Relaxed structures: F-43m NiMnSb(110) on Pm-3m LuMg(110)

3 cells of NiMnSb(110) on 4 of LuMg(110), with [1-1-2] along [001]; the film is strained by +3.3% and +3.3% in the plane and −3.6% along its normal. The learned potential PET-MAD placed the film on the substrate, for up to three pairs of terminations. DFT then relaxed up to 6 Å on each side of the interface, with the rest of the substrate held and the rest of the film rigid, and the same atoms of each slab alone.

The interface (20 Lu, 20 Mg, 18 Mn, 18 Ni and 18 Sb atoms), relaxed in r2SCAN+rVV10:
94
Lattice="7.4193 0 0 0 10.4925 0 0 0 36" pbc="T T F"
Mg 1.857 2.622 6.542
Mg 5.566 2.622 6.542
Mg 1.857 7.869 6.542
Mg 5.566 7.869 6.542
Lu 0.003 5.245 6.76
Lu 3.713 5.245 6.76
Lu 0.003 10.491 6.76
Lu 3.713 10.491 6.76
Lu 3.709 2.623 9.148
Lu 7.418 2.623 9.148
Lu 3.709 7.87 9.148
Lu 7.418 7.87 9.148
Mg 1.856 -0.001 9.275
Mg 5.566 -0.001 9.275
Mg 1.856 5.245 9.275
Mg 5.566 5.245 9.275
Lu 0 0 11.804
Lu 3.71 0 11.804
Mg 1.855 2.623 11.804
Mg 5.564 2.623 11.804
Lu 0 5.246 11.804
Lu 3.71 5.246 11.804
Mg 1.855 7.869 11.804
Mg 5.564 7.869 11.804
Mg 5.497 5.286 14.338
Lu 7.384 2.612 14.388
Lu 3.711 2.673 14.414
Mg 1.864 5.23 14.394
Lu 3.657 7.852 14.429
Lu 7.413 7.892 14.386
Mg 1.96 0.029 14.542
Mg 5.414 10.486 14.57
Lu 7.305 5.177 16.795
Lu 7.412 0.107 16.989
Mg 1.915 2.611 16.965
Mg 5.644 7.901 16.994
Mg 5.407 2.603 17.05
Lu 3.689 5.307 17.088
Mg 1.645 7.931 17.113
Lu 3.605 10.462 17.674
Ni 1.194 1.646 19.269
Ni 6.076 8.846 19.34
Mn 3.543 2.74 19.439
Sb 1.202 4.399 19.366
Mn 6.021 6.162 19.442
Sb 3.635 7.851 19.369
Sb 6.071 0.937 19.457
Mn 1.086 9.649 19.52
Ni 3.621 5.308 19.604
Sb 2.401 0.888 21.414
Ni 4.829 1.772 21.448
Mn 7.355 2.659 21.398
Ni 7.325 5.278 21.429
Sb 7.317 7.879 21.394
Ni 2.373 8.78 21.446
Mn 4.81 9.65 21.431
Sb 4.939 4.328 21.479
Mn 2.286 6.207 21.503
Ni 1.129 1.769 23.442
Ni 3.606 5.269 23.444
Ni 6.078 8.768 23.44
Sb 6.113 0.873 23.46
Mn 3.571 2.655 23.469
Sb 1.166 4.362 23.463
Mn 6.062 6.168 23.463
Sb 3.647 7.87 23.465
Mn 1.1 9.653 23.458
Sb 2.377 0.889 25.485
Ni 4.851 1.763 25.485
Mn 7.324 2.638 25.485
Sb 4.851 4.386 25.485
Ni 7.324 5.261 25.485
Mn 2.377 6.135 25.485
Sb 7.324 7.884 25.485
Ni 2.377 8.758 25.485
Mn 4.851 9.633 25.485
Sb 6.087 0.889 27.485
Ni 1.141 1.763 27.485
Mn 3.614 2.638 27.485
Sb 1.141 4.386 27.485
Ni 3.614 5.261 27.485
Mn 6.087 6.135 27.485
Sb 3.614 7.884 27.485
Ni 6.087 8.758 27.485
Mn 1.141 9.633 27.485
Sb 2.377 0.889 29.485
Ni 4.851 1.763 29.485
Mn 7.324 2.638 29.485
Sb 4.851 4.386 29.485
Ni 7.324 5.261 29.485
Mn 2.377 6.135 29.485
Sb 7.324 7.884 29.485
Ni 2.377 8.758 29.485
Mn 4.851 9.633 29.485

The strained slab of F-43m NiMnSb(110) alone (18 Mn, 18 Ni and 18 Sb atoms), relaxed in r2SCAN+rVV10:
54
Lattice="7.4193 0 0 0 10.4925 0 0 0 23.04" pbc="T T F"
Sb 6.082 0.887 6.397
Sb 1.135 4.384 6.397
Sb 3.609 7.882 6.397
Ni 1.046 1.824 6.595
Mn 3.48 2.722 6.56
Ni 3.52 5.322 6.595
Mn 5.953 6.22 6.56
Ni 5.993 8.819 6.595
Mn 1.007 9.717 6.56
Sb 2.378 0.877 8.482
Ni 4.807 1.783 8.468
Mn 7.234 2.687 8.473
Sb 4.851 4.375 8.482
Ni 7.28 5.28 8.468
Mn 2.288 6.185 8.473
Sb 7.324 7.872 8.482
Ni 2.334 8.778 8.468
Mn 4.761 9.682 8.473
Sb 6.071 0.889 10.495
Ni 1.093 1.786 10.493
Mn 3.54 2.674 10.49
Sb 1.125 4.386 10.495
Ni 3.566 5.284 10.493
Mn 6.013 6.172 10.49
Sb 3.598 7.884 10.495
Ni 6.039 8.781 10.493
Mn 1.067 9.669 10.49
Sb 2.331 0.912 12.52
Ni 4.804 1.786 12.52
Mn 7.277 2.66 12.52
Sb 4.804 4.409 12.52
Ni 7.277 5.283 12.52
Mn 2.331 6.158 12.52
Sb 7.277 7.907 12.52
Ni 2.331 8.781 12.52
Mn 4.804 9.655 12.52
Sb 6.041 0.912 14.52
Ni 1.094 1.786 14.52
Mn 3.567 2.66 14.52
Sb 1.094 4.409 14.52
Ni 3.567 5.283 14.52
Mn 6.041 6.158 14.52
Sb 3.567 7.907 14.52
Ni 6.041 8.781 14.52
Mn 1.094 9.655 14.52
Sb 2.331 0.912 16.519
Ni 4.804 1.786 16.519
Mn 7.277 2.66 16.519
Sb 4.804 4.409 16.519
Ni 7.277 5.283 16.519
Mn 2.331 6.158 16.519
Sb 7.277 7.907 16.519
Ni 2.331 8.781 16.519
Mn 4.804 9.655 16.519
